Relaxed structures from a DFT study of N at the Σ7 (0001) twist grain boundary in hcp Ru

They can include metastable forms and reference structures, such as a clean host or a free molecule. Learned potentials proposed many of the starting structures, and made any amorphous part.

A periodic cell (NRu252), relaxed in r2SCAN with the first 42 atoms held:
253
Lattice="12.3917 0 0 -6.1959 10.7316 0 0 0 25.8435" pbc="T T T"
Ru 8.261 0 1.094
Ru 2.065 3.577 1.094
Ru -4.131 7.154 1.094
Ru 5.596 0.525 1.155
Ru 2.943 1.006 1.155
Ru 0.365 1.547 1.186
Ru 10.049 2.046 1.155
Ru 7.354 2.487 1.186
Ru 4.674 3.119 1.186
Ru -0.6 4.102 1.155
Ru 9.139 4.584 1.155
Ru 6.561 5.124 1.186
Ru 3.853 5.623 1.155
Ru 1.158 6.065 1.186
Ru -1.523 6.697 1.186
Ru 5.596 7.679 1.155
Ru 2.943 8.161 1.155
Ru 0.365 8.702 1.186
Ru -2.343 9.2 1.155
Ru -5.039 9.642 1.186
Ru 4.674 10.274 1.186
Ru 4.131 0 24.749
Ru 6.796 0.525 24.688
Ru 9.449 1.006 24.688
Ru -0.365 1.547 24.658
Ru 2.343 2.046 24.688
Ru 5.038 2.487 24.658
Ru 7.718 3.119 24.658
Ru -2.065 3.577 24.749
Ru 0.6 4.102 24.688
Ru 3.253 4.584 24.688
Ru 5.831 5.124 24.658
Ru 8.539 5.623 24.688
Ru -1.158 6.065 24.658
Ru 1.522 6.697 24.658
Ru 4.131 7.154 24.749
Ru 6.796 7.679 24.688
Ru -2.943 8.161 24.688
Ru -0.365 8.702 24.658
Ru 2.343 9.2 24.688
Ru 5.038 9.642 24.658
Ru -4.674 10.274 24.658
Ru 4.138 0.013 3.293
Ru 1.492 0.506 3.253
Ru 11.225 1.052 3.251
Ru 8.569 1.54 3.253
Ru 5.887 2.056 3.252
Ru 3.241 2.565 3.253
Ru 0.598 3.089 3.252
Ru -2.06 3.59 3.294
Ru 7.687 4.083 3.253
Ru 5.03 4.63 3.253
Ru 2.374 5.119 3.253
Ru -0.309 5.633 3.252
Ru -2.954 6.141 3.254
Ru 6.793 6.664 3.252
Ru 4.137 7.168 3.297
Ru 1.492 7.66 3.253
Ru -1.164 8.206 3.252
Ru -3.822 8.694 3.253
Ru 5.887 9.209 3.252
Ru 3.241 9.719 3.255
Ru 0.598 10.242 3.253
Ru 8.274 0.023 5.362
Ru 5.622 0.535 5.374
Ru 2.968 1.05 5.373
Ru 0.314 1.562 5.382
Ru 10.041 2.072 5.376
Ru 7.386 2.574 5.39
Ru 4.732 3.099 5.384
Ru 2.078 3.604 5.356
Ru -0.58 4.113 5.375
Ru 9.162 4.623 5.376
Ru 6.51 5.134 5.387
Ru 3.847 5.648 5.378
Ru 1.19 6.151 5.389
Ru -1.465 6.674 5.384
Ru -4.116 7.177 5.36
Ru 5.616 7.687 5.377
Ru 2.966 8.2 5.377
Ru 0.316 8.712 5.387
Ru -2.346 9.222 5.376
Ru -5.007 9.727 5.378
Ru 4.729 10.249 5.384
Ru 4.158 0.036 7.527
Ru 1.499 0.552 7.508
Ru 11.224 1.062 7.509
Ru 8.574 1.568 7.536
Ru 5.914 2.086 7.523
Ru 3.267 2.601 7.527
Ru 0.607 3.116 7.529
Ru 7.694 4.124 7.527
Ru 5.039 4.648 7.527
Ru 2.38 5.15 7.535
Ru -0.282 5.663 7.524
Ru -2.933 6.171 7.536
Ru 6.804 6.684 7.529
Ru 1.499 7.698 7.527
Ru -1.153 8.222 7.525
Ru -3.812 8.722 7.521
Ru 5.913 9.236 7.517
Ru 3.264 9.747 7.537
Ru 0.613 10.262 7.539
Ru -2.05 3.615 7.553
Ru 4.151 7.195 7.559
Ru 8.291 0.042 9.625
Ru 3.011 1.095 9.619
Ru 0.315 1.607 9.618
Ru 2.092 3.626 9.61
Ru -1.459 6.715 9.649
Ru -4.102 7.199 9.617
Ru -4.986 9.753 9.612
Ru 5.632 0.558 9.656
Ru 10.04 2.095 9.66
Ru 7.393 2.591 9.664
Ru 4.737 3.141 9.656
Ru -0.574 4.141 9.66
Ru 9.184 4.657 9.657
Ru 6.537 5.162 9.664
Ru 3.854 5.675 9.671
Ru 1.197 6.167 9.67
Ru 5.63 7.713 9.67
Ru 2.989 8.233 9.661
Ru 0.345 8.738 9.669
Ru -2.331 9.254 9.651
Ru 4.735 10.284 9.66
Ru 1.542 0.68 11.623
Ru 11.25 1.161 11.729
Ru 5.868 2.102 11.728
Ru 0.604 3.112 11.748
Ru 7.752 4.101 11.731
Ru 5.079 4.739 11.748
Ru -0.338 5.685 11.732
Ru 1.561 7.668 11.738
Ru -1.123 8.308 11.742
Ru -3.765 8.71 11.714
Ru 5.9 9.258 11.701
Ru 4.213 0.054 11.8
Ru 8.56 1.579 11.758
Ru 3.288 2.632 11.771
Ru -2.026 3.609 11.828
Ru 2.363 5.151 11.759
Ru -2.913 6.225 11.772
Ru 6.814 6.666 11.764
Ru 4.171 7.209 11.828
Ru 3.3 9.778 11.784
Ru 0.612 10.273 11.767
N -4.847 9.959 12.927
Ru 2.043 3.514 14.015
Ru 8.259 7.053 14.045
Ru 2.061 10.68 14.016
Ru 10.82 0.404 14.115
Ru 1.133 0.991 14.145
Ru 3.837 1.495 14.08
Ru 6.527 1.964 14.113
Ru 9.115 2.523 14.088
Ru -0.62 2.982 14.06
Ru 4.637 3.959 14.096
Ru 7.315 4.594 14.118
Ru -2.389 5.063 14.077
Ru 0.342 5.542 14.106
Ru 2.923 6.104 14.086
Ru 5.564 6.565 14.074
Ru -1.555 7.546 14.101
Ru 1.11 8.177 14.115
Ru 3.808 8.649 14.096
Ru -3.225 9.634 14.131
Ru -0.649 10.138 14.072
Ru 6.383 9.053 14.22
Ru 6.759 0.446 16.187
Ru 9.406 0.986 16.183
Ru -0.339 1.486 16.184
Ru 2.337 1.998 16.174
Ru 4.999 2.488 16.18
Ru 7.653 3.03 16.18
Ru 10.309 3.529 16.218
Ru 0.564 4.024 16.183
Ru 3.212 4.553 16.172
Ru 5.848 5.057 16.187
Ru 8.534 5.574 16.188
Ru -1.194 6.062 16.175
Ru 1.458 6.608 16.174
Ru 4.105 7.105 16.233
Ru 6.757 7.575 16.225
Ru -2.979 8.121 16.192
Ru -0.345 8.635 16.194
Ru 2.328 9.157 16.184
Ru 4.967 9.653 16.226
Ru -4.74 10.17 16.232
Ru -2.085 10.683 16.226
Ru 10.891 0.477 18.335
Ru 1.156 0.989 18.327
Ru 3.812 1.494 18.315
Ru 6.475 2.004 18.317
Ru 9.128 2.519 18.308
Ru -0.61 3.028 18.308
Ru 2.044 3.536 18.285
Ru 4.693 4.041 18.317
Ru 7.35 4.564 18.321
Ru -2.381 5.067 18.305
Ru 0.281 5.581 18.317
Ru 2.929 6.091 18.309
Ru 5.579 6.599 18.318
Ru 8.247 7.11 18.316
Ru -1.498 7.616 18.319
Ru 1.154 8.141 18.32
Ru 3.804 8.645 18.315
Ru 6.471 9.155 18.336
Ru -3.26 9.669 18.323
Ru -0.612 10.183 18.309
Ru 2.043 10.696 18.292
Ru 6.775 0.485 20.467
Ru 9.424 1 20.468
Ru -0.314 1.511 20.459
Ru 2.349 2.024 20.466
Ru 5.006 2.526 20.457
Ru 7.661 3.047 20.454
Ru 10.314 3.553 20.482
Ru 0.579 4.062 20.466
Ru 3.23 4.575 20.466
Ru 5.88 5.082 20.46
Ru 8.546 5.595 20.469
Ru -1.189 6.101 20.457
Ru 1.465 6.624 20.454
Ru 4.115 7.129 20.488
Ru 6.772 7.636 20.47
Ru -2.962 8.151 20.468
Ru -0.315 8.662 20.46
Ru 2.346 9.177 20.468
Ru 5.002 9.678 20.462
Ru -4.73 10.203 20.466
Ru -2.076 10.707 20.484
Ru 2.057 3.564 22.548
Ru 10.898 0.483 22.593
Ru 1.164 1.027 22.592
Ru 3.821 1.515 22.592
Ru 6.503 2.031 22.591
Ru 9.147 2.539 22.591
Ru -0.599 3.064 22.588
Ru 4.702 4.059 22.591
Ru 7.36 4.604 22.593
Ru -2.375 5.09 22.59
Ru 0.308 5.608 22.591
Ru 2.95 6.114 22.592
Ru 5.596 6.64 22.591
Ru 8.254 7.14 22.551
Ru -1.492 7.636 22.592
Ru 1.164 8.181 22.592
Ru 3.82 8.668 22.593
Ru 6.504 9.185 22.591
Ru -3.244 9.693 22.591
Ru -0.599 10.218 22.59
Ru 2.058 10.719 22.55

A periodic cell (NRu252), relaxed in r2SCAN with the first 42 atoms held:
253
Lattice="12.3917 0 0 -6.1959 10.7316 0 0 0 25.8435" pbc="T T T"
Ru 8.261 0 1.094
Ru 2.065 3.577 1.094
Ru -4.131 7.154 1.094
Ru 5.596 0.525 1.155
Ru 2.943 1.006 1.155
Ru 0.365 1.547 1.186
Ru 10.049 2.046 1.155
Ru 7.354 2.487 1.186
Ru 4.674 3.119 1.186
Ru -0.6 4.102 1.155
Ru 9.139 4.584 1.155
Ru 6.561 5.124 1.186
Ru 3.853 5.623 1.155
Ru 1.158 6.065 1.186
Ru -1.523 6.697 1.186
Ru 5.596 7.679 1.155
Ru 2.943 8.161 1.155
Ru 0.365 8.702 1.186
Ru -2.343 9.2 1.155
Ru -5.039 9.642 1.186
Ru 4.674 10.274 1.186
Ru 4.131 0 24.749
Ru 6.796 0.525 24.688
Ru 9.449 1.006 24.688
Ru -0.365 1.547 24.658
Ru 2.343 2.046 24.688
Ru 5.038 2.487 24.658
Ru 7.718 3.119 24.658
Ru -2.065 3.577 24.749
Ru 0.6 4.102 24.688
Ru 3.253 4.584 24.688
Ru 5.831 5.124 24.658
Ru 8.539 5.623 24.688
Ru -1.158 6.065 24.658
Ru 1.522 6.697 24.658
Ru 4.131 7.154 24.749
Ru 6.796 7.679 24.688
Ru -2.943 8.161 24.688
Ru -0.365 8.702 24.658
Ru 2.343 9.2 24.688
Ru 5.038 9.642 24.658
Ru -4.674 10.274 24.658
Ru 4.13 0 3.294
Ru 1.485 0.495 3.252
Ru 11.22 1.04 3.253
Ru 8.562 1.528 3.253
Ru 5.88 2.044 3.252
Ru 3.236 2.552 3.252
Ru 0.591 3.077 3.253
Ru -2.066 3.578 3.294
Ru 7.681 4.072 3.252
Ru 5.024 4.617 3.252
Ru 2.367 5.105 3.253
Ru -0.315 5.621 3.253
Ru -2.96 6.129 3.253
Ru 6.786 6.653 3.252
Ru 4.129 7.155 3.294
Ru 1.485 7.649 3.252
Ru -1.172 8.194 3.253
Ru -3.829 8.682 3.253
Ru 5.881 9.198 3.253
Ru 3.235 9.706 3.253
Ru 0.591 10.231 3.253
Ru 5.606 0.51 5.375
Ru 2.955 1.023 5.375
Ru 0.301 1.533 5.385
Ru 10.028 2.048 5.375
Ru 7.371 2.55 5.386
Ru 4.718 3.073 5.386
Ru 2.063 3.579 5.359
Ru -0.592 4.088 5.376
Ru 9.147 4.601 5.375
Ru 6.498 5.109 5.386
Ru 3.833 5.622 5.374
Ru 1.177 6.127 5.387
Ru -1.479 6.649 5.386
Ru -4.129 7.155 5.359
Ru 5.604 7.661 5.375
Ru 2.952 8.176 5.376
Ru 0.301 8.688 5.387
Ru -2.361 9.201 5.376
Ru -5.019 9.704 5.385
Ru 4.717 10.226 5.385
Ru 2.065 10.73 5.359
Ru 1.48 0.509 7.518
Ru 11.209 1.03 7.519
Ru 8.548 1.529 7.526
Ru 5.892 2.045 7.526
Ru 3.243 2.563 7.526
Ru 0.589 3.075 7.529
Ru -2.067 3.586 7.544
Ru 7.673 4.083 7.526
Ru 5.017 4.606 7.526
Ru 2.358 5.109 7.536
Ru -0.304 5.623 7.524
Ru -2.954 6.134 7.537
Ru 6.791 6.641 7.526
Ru 4.121 7.151 7.544
Ru 1.476 7.659 7.524
Ru -1.177 8.182 7.524
Ru -3.831 8.683 7.529
Ru 5.893 9.195 7.518
Ru 3.236 9.707 7.529
Ru 0.59 10.222 7.537
Ru -2.06 10.728 7.544
Ru 2.978 1.033 9.627
Ru 0.306 1.547 9.632
Ru 10.007 2.064 9.627
Ru 2.061 3.576 9.617
Ru -4.132 7.158 9.618
Ru 5.599 7.635 9.627
Ru -5.011 9.692 9.632
Ru 4.701 10.225 9.632
Ru 2.066 10.73 9.618
Ru 5.606 0.501 9.665
Ru 7.361 2.536 9.662
Ru 4.709 3.088 9.663
Ru -0.595 4.083 9.659
Ru 9.153 4.606 9.665
Ru 6.513 5.109 9.662
Ru 3.825 5.625 9.664
Ru 1.167 6.112 9.665
Ru -1.489 6.664 9.665
Ru 2.956 8.177 9.658
Ru 0.317 8.688 9.666
Ru -2.365 9.204 9.658
Ru 1.554 0.528 11.683
Ru 11.155 1.086 11.685
Ru 5.821 2.036 11.739
Ru 7.715 4.026 11.738
Ru 5.044 4.672 11.739
Ru -0.376 5.611 11.736
Ru 1.522 7.604 11.735
Ru -1.154 8.25 11.735
Ru 5.871 9.121 11.684
Ru 4.117 0.006 11.815
Ru 8.544 1.535 11.758
Ru 3.249 2.563 11.757
Ru 0.591 3.071 11.761
Ru 10.326 3.565 11.815
Ru 2.331 5.098 11.77
Ru -2.95 6.162 11.77
Ru 6.788 6.636 11.757
Ru 4.139 7.163 11.815
Ru -3.836 8.684 11.762
Ru 3.239 9.71 11.761
Ru 0.612 10.205 11.77
N 0 0 12.92
Ru 8.274 0.005 14.028
Ru 2.065 3.564 14.028
Ru 8.251 7.162 14.028
Ru 3.845 1.532 14.087
Ru 6.571 2.034 14.105
Ru 9.143 2.561 14.087
Ru -0.593 3.069 14.083
Ru 4.676 4.025 14.106
Ru 7.346 4.67 14.106
Ru -2.332 5.096 14.074
Ru 0.374 5.609 14.109
Ru 2.95 6.16 14.075
Ru 5.603 6.635 14.087
Ru -1.521 7.603 14.11
Ru 1.151 8.248 14.109
Ru 3.835 8.682 14.083
Ru -3.239 9.709 14.083
Ru -0.614 10.203 14.075
Ru 10.837 0.524 14.162
Ru 1.234 1.082 14.162
Ru 6.521 9.121 14.16
Ru 6.786 0.5 16.179
Ru 9.414 1.032 16.217
Ru -0.306 1.547 16.213
Ru 2.385 2.064 16.217
Ru 5.03 2.535 16.181
Ru 7.683 3.087 16.181
Ru -2.061 3.576 16.226
Ru 0.595 4.082 16.185
Ru 3.239 4.604 16.179
Ru 5.878 5.109 16.181
Ru 8.567 5.625 16.179
Ru -1.167 6.112 16.179
Ru 1.488 6.662 16.178
Ru 4.131 7.157 16.226
Ru 6.793 7.635 16.216
Ru -2.956 8.176 16.185
Ru -0.317 8.688 16.179
Ru 2.365 9.204 16.185
Ru 5.011 9.691 16.213
Ru -4.7 10.223 16.213
Ru -2.067 10.729 16.226
Ru 10.91 0.507 18.326
Ru 1.181 1.028 18.326
Ru 3.842 1.528 18.318
Ru 6.498 2.043 18.318
Ru 9.148 2.562 18.318
Ru -0.591 3.074 18.316
Ru 2.066 3.585 18.3
Ru 4.718 4.081 18.318
Ru 7.373 4.604 18.318
Ru -2.36 5.107 18.308
Ru 0.302 5.622 18.32
Ru 2.953 6.132 18.307
Ru 5.599 6.639 18.318
Ru -4.123 7.15 18.3
Ru -1.477 7.658 18.32
Ru 1.176 8.181 18.319
Ru 3.829 8.682 18.316
Ru 6.497 9.193 18.326
Ru -3.237 9.705 18.316
Ru -0.592 10.22 18.308
Ru 2.059 10.726 18.3
Ru 6.786 0.51 20.468
Ru 9.437 1.023 20.469
Ru -0.301 1.532 20.459
Ru 2.364 2.047 20.468
Ru 5.021 2.55 20.458
Ru 7.674 3.072 20.458
Ru -2.063 3.578 20.485
Ru 0.593 4.087 20.467
Ru 3.245 4.601 20.469
Ru 5.895 5.108 20.458
Ru 8.559 5.621 20.469
Ru -1.176 6.127 20.457
Ru 1.479 6.649 20.457
Ru 4.129 7.154 20.485
Ru 6.788 7.66 20.468
Ru -2.952 8.175 20.468
Ru -0.301 8.687 20.457
Ru 2.361 9.2 20.468
Ru 5.02 9.704 20.46
Ru -4.717 10.226 20.459
Ru -2.064 10.729 20.485
Ru 8.26 -0.001 22.55
Ru 10.905 0.494 22.591
Ru 1.171 1.039 22.592
Ru 3.827 1.526 22.592
Ru 6.51 2.043 22.592
Ru 9.155 2.551 22.592
Ru -0.592 3.075 22.591
Ru 2.065 3.577 22.55
Ru 4.71 4.071 22.592
Ru 7.366 4.616 22.592
Ru -2.369 5.103 22.591
Ru 0.314 5.62 22.591
Ru 2.959 6.128 22.591
Ru 5.604 6.652 22.592
Ru -4.131 7.153 22.55
Ru -1.486 7.648 22.591
Ru 1.17 8.193 22.592
Ru 3.827 8.68 22.591
Ru 6.51 9.196 22.592
Ru -3.237 9.705 22.591
Ru -0.592 10.23 22.591

A periodic cell (NRu252), relaxed in r2SCAN with the first 42 atoms held:
253
Lattice="12.3917 0 0 -6.1959 10.7316 0 0 0 25.8435" pbc="T T T"
Ru 8.261 0 1.094
Ru 2.065 3.577 1.094
Ru -4.131 7.154 1.094
Ru 5.596 0.525 1.155
Ru 2.943 1.006 1.155
Ru 0.365 1.547 1.186
Ru 10.049 2.046 1.155
Ru 7.354 2.487 1.186
Ru 4.674 3.119 1.186
Ru -0.6 4.102 1.155
Ru 9.139 4.584 1.155
Ru 6.561 5.124 1.186
Ru 3.853 5.623 1.155
Ru 1.158 6.065 1.186
Ru -1.523 6.697 1.186
Ru 5.596 7.679 1.155
Ru 2.943 8.161 1.155
Ru 0.365 8.702 1.186
Ru -2.343 9.2 1.155
Ru -5.039 9.642 1.186
Ru 4.674 10.274 1.186
Ru 4.131 0 24.749
Ru 6.796 0.525 24.688
Ru 9.449 1.006 24.688
Ru -0.365 1.547 24.658
Ru 2.343 2.046 24.688
Ru 5.038 2.487 24.658
Ru 7.718 3.119 24.658
Ru -2.065 3.577 24.749
Ru 0.6 4.102 24.688
Ru 3.253 4.584 24.688
Ru 5.831 5.124 24.658
Ru 8.539 5.623 24.688
Ru -1.158 6.065 24.658
Ru 1.522 6.697 24.658
Ru 4.131 7.154 24.749
Ru 6.796 7.679 24.688
Ru -2.943 8.161 24.688
Ru -0.365 8.702 24.658
Ru 2.343 9.2 24.688
Ru 5.038 9.642 24.658
Ru -4.674 10.274 24.658
Ru 7.683 4.063 3.249
Ru 1.488 0.486 3.251
Ru 11.224 1.031 3.255
Ru 8.565 1.517 3.256
Ru 5.882 2.035 3.252
Ru 3.239 2.542 3.252
Ru 0.594 3.068 3.252
Ru 10.328 3.569 3.297
Ru 5.026 4.608 3.252
Ru 2.369 5.096 3.253
Ru -0.313 5.612 3.252
Ru -2.957 6.119 3.253
Ru 6.79 6.644 3.253
Ru 4.133 7.144 3.293
Ru 1.487 7.64 3.251
Ru -1.17 8.185 3.252
Ru -3.826 8.671 3.253
Ru 5.883 9.189 3.251
Ru 3.238 9.696 3.25
Ru 0.593 10.222 3.253
Ru -2.063 10.722 3.295
Ru 5.609 0.49 5.375
Ru 2.96 1.003 5.376
Ru 0.311 1.512 5.384
Ru 10.034 2.027 5.364
Ru 7.375 2.529 5.385
Ru 4.721 3.052 5.387
Ru 2.073 3.56 5.357
Ru -0.587 4.069 5.377
Ru 9.154 4.583 5.38
Ru 6.501 5.092 5.383
Ru 3.839 5.605 5.376
Ru 1.181 6.108 5.387
Ru -1.474 6.631 5.386
Ru 8.267 7.136 5.359
Ru 5.611 7.643 5.373
Ru 2.956 8.153 5.373
Ru 0.306 8.668 5.385
Ru -2.356 9.182 5.377
Ru -5.011 9.684 5.382
Ru 4.725 10.205 5.385
Ru 2.068 10.713 5.36
Ru 1.492 0.474 7.521
Ru 11.229 0.995 7.516
Ru 8.56 1.502 7.525
Ru 5.901 2.014 7.525
Ru 3.249 2.527 7.534
Ru 0.601 3.044 7.512
Ru 10.336 3.553 7.544
Ru 7.682 4.056 7.503
Ru 5.023 4.574 7.524
Ru 2.369 5.08 7.537
Ru -0.296 5.59 7.525
Ru -2.946 6.102 7.54
Ru 6.796 6.615 7.532
Ru 4.138 7.123 7.548
Ru 1.483 7.629 7.524
Ru -1.171 8.153 7.527
Ru -3.824 8.655 7.536
Ru 5.907 9.162 7.517
Ru 3.242 9.675 7.508
Ru 0.596 10.19 7.533
Ru -2.058 10.703 7.554
Ru 0.352 1.5 9.635
Ru 10.039 2.007 9.609
Ru 7.373 2.506 9.645
Ru 2.071 3.543 9.613
Ru 6.515 5.075 9.642
Ru 8.268 7.117 9.621
Ru 4.718 10.165 9.617
Ru 2.069 10.694 9.616
Ru 5.617 0.464 9.655
Ru 2.974 0.988 9.665
Ru 4.717 3.04 9.666
Ru -0.579 4.036 9.662
Ru 9.164 4.56 9.669
Ru 3.839 5.592 9.662
Ru 1.179 6.078 9.664
Ru -1.476 6.619 9.661
Ru 5.62 7.606 9.654
Ru 2.963 8.134 9.651
Ru 0.321 8.648 9.662
Ru -2.354 9.168 9.665
Ru -5.01 9.651 9.653
Ru 11.351 0.884 11.632
Ru 1.542 0.41 11.737
Ru 8.456 1.445 11.734
Ru 5.855 1.991 11.742
Ru 7.676 4.026 11.712
Ru 5.051 4.613 11.723
Ru -0.345 5.56 11.732
Ru 1.54 7.564 11.741
Ru -1.157 8.18 11.731
Ru 5.849 9.134 11.72
Ru 3.256 9.651 11.729
Ru 3.255 2.535 11.762
Ru 0.646 3.011 11.768
Ru -2.029 3.602 11.792
Ru 2.351 5.072 11.767
Ru -2.939 6.102 11.763
Ru 6.821 6.559 11.779
Ru 4.133 7.118 11.821
Ru -3.835 8.658 11.761
Ru 0.614 10.151 11.779
Ru -2.048 10.691 11.825
N 10.099 1.863 12.699
Ru 2.046 3.612 14.021
Ru -4.141 7.179 14.019
Ru 2.027 10.726 14.04
Ru 1.14 1.136 14.113
Ru 3.855 1.568 14.078
Ru 6.526 2.086 14.142
Ru 9.071 2.694 14.145
Ru -0.553 3.144 14.141
Ru 4.676 4.087 14.116
Ru 7.352 4.695 14.12
Ru -2.349 5.172 14.111
Ru 0.349 5.661 14.118
Ru 2.933 6.197 14.069
Ru 5.589 6.682 14.076
Ru -1.527 7.666 14.121
Ru 1.146 8.296 14.105
Ru 3.847 8.72 14.082
Ru 6.524 9.251 14.111
Ru -3.274 9.765 14.071
Ru -0.602 10.254 14.085
Ru 10.908 0.529 14.163
Ru 4.117 0.036 16.222
Ru 6.781 0.54 16.186
Ru 9.41 1.066 16.216
Ru -0.311 1.578 16.209
Ru 2.362 2.086 16.181
Ru 5.009 2.578 16.191
Ru 7.645 3.126 16.239
Ru -2.081 3.624 16.244
Ru 0.595 4.128 16.194
Ru 3.229 4.642 16.185
Ru 5.873 5.157 16.182
Ru 8.554 5.667 16.194
Ru -1.179 6.162 16.191
Ru 1.479 6.701 16.187
Ru 4.118 7.192 16.222
Ru 6.778 7.701 16.174
Ru -2.972 8.22 16.185
Ru -0.322 8.73 16.182
Ru 2.362 9.238 16.185
Ru 5.012 9.726 16.187
Ru -4.719 10.277 16.186
Ru 8.25 0.023 18.299
Ru 10.903 0.535 18.321
Ru 1.17 1.056 18.322
Ru 3.824 1.558 18.312
Ru 6.48 2.067 18.34
Ru 9.135 2.587 18.324
Ru -0.596 3.102 18.32
Ru 2.061 3.607 18.295
Ru 4.708 4.115 18.323
Ru 7.361 4.642 18.328
Ru -2.369 5.144 18.32
Ru 0.295 5.653 18.323
Ru 2.946 6.16 18.308
Ru 5.596 6.679 18.307
Ru -4.141 7.188 18.292
Ru -1.488 7.691 18.322
Ru 1.168 8.211 18.32
Ru 3.826 8.713 18.316
Ru 6.489 9.229 18.318
Ru -3.252 9.739 18.309
Ru -0.602 10.251 18.308
Ru 4.125 0.018 20.485
Ru 6.781 0.526 20.466
Ru 9.434 1.041 20.473
Ru -0.306 1.552 20.46
Ru 2.356 2.064 20.469
Ru 5.01 2.569 20.46
Ru 7.667 3.093 20.464
Ru -2.07 3.597 20.485
Ru 0.587 4.106 20.47
Ru 3.237 4.619 20.468
Ru 5.887 5.132 20.459
Ru 8.552 5.644 20.47
Ru -1.181 6.147 20.46
Ru 1.474 6.669 20.458
Ru 4.126 7.172 20.485
Ru 6.781 7.683 20.468
Ru -2.959 8.196 20.469
Ru -0.307 8.707 20.459
Ru 2.356 9.218 20.466
Ru 5.015 9.722 20.456
Ru -4.722 10.245 20.459
Ru 8.257 0.008 22.549
Ru -4.135 7.164 22.55
Ru 10.903 0.503 22.591
Ru 1.167 1.047 22.592
Ru 3.824 1.536 22.591
Ru 6.506 2.051 22.594
Ru 9.152 2.561 22.591
Ru -0.595 3.085 22.593
Ru 2.062 3.586 22.551
Ru 4.706 4.081 22.593
Ru 7.363 4.626 22.593
Ru -2.372 5.114 22.593
Ru 0.311 5.629 22.593
Ru 2.957 6.138 22.59
Ru 5.601 6.662 22.591
Ru -1.489 7.658 22.592
Ru 1.167 8.202 22.592
Ru 3.824 8.69 22.592
Ru 6.507 9.206 22.592
Ru -3.239 9.715 22.59
Ru -0.595 10.239 22.591
